Orthorhombic NiCoRuSi2 from first principles

This crystal was modelled from NiCo2Ge2 (Pmma; itself a constructed crystal) by replacing Ge by Si, then replacing 50% of the Co by Ru in an ordered pattern.

Method
VASP relaxed the cell in r2SCAN, with PBE PAW potentials (Si, Co, Ni, Ru_pv), a 450 eV cutoff, Gaussian smearing of 0.1 eV. That geometry also served for mBEEF (VASP). A copy was also relaxed with PBEsol (VASP) and the machine-learned potential MACE-MPA-0.

Computing times, on virtual CPUs of a shared Intel Xeon server
Method | k-points | One run
r2SCAN (VASP) | 6×8×5 | not given
r2SCAN (GPAW) | 6×8×5 | 3.4 min on 8 CPUs
PBEsol (VASP) | 6×8×5 | not given
mBEEF (VASP) | 6×8×5 | not given
MACE-MPA-0 | n/a | under 1 s on 1 CPU
One run is the wall time to compute the 10-atom cell from scratch, at fixed geometry with those k-points, plus any analysis of its bands, orbitals and charges, which differs between methods.

A machine-learned potential finds that this structure, once disturbed, distorts and gains at least 29 meV per atom. The properties listed below are for a state with no moment on Co or Ni. mBEEF is a meta-GGA that was fitted to molecules, solids and adsorption together. The density of states is a broadened average over interpolated bands, and can be 20% or more from the value at the Fermi level itself.

Structure
data_NiCoRuSi2
_symmetry_space_group_name_H-M 'Pmma'
_symmetry_Int_Tables_number 51
_cell_length_a 4.868
_cell_length_b 3.799
_cell_length_c 6.692
_cell_angle_alpha 90
_cell_angle_beta 90
_cell_angle_gamma 90
loop_
_atom_site_label
_atom_site_fract_x
_atom_site_fract_y
_atom_site_fract_z
Co1 0 0 0
Ru1 0.25 0 0.6626
Ni1 0 0.5 0.5
Si1 0.25 0 0.2979
Si2 0.75 0.5 0.1058

Properties
Property | Method and value
Formation energy (eV/atom) | r2SCAN gives −0.372, PBEsol gives −0.481, MACE-MPA-0 gives −0.372
Volume per atom (Å³) | r2SCAN gives 12.38, PBEsol gives 12.28, MACE-MPA-0 gives 12.59
Bulk modulus (GPa) | MACE-MPA-0 gives 216
Density of states within 0.4 eV of E_F (states/eV per atom) | r2SCAN gives 0.51, PBEsol gives 0.60, mBEEF gives 0.44

It has no band gap in r2SCAN, and the states at the Fermi level are mainly Ni d, Ru d and Co d.

Stability
At 0 K, MACE-MPA-0 finds it unstable, with imaginary vibration at the zone centre (down to 74i cm⁻¹).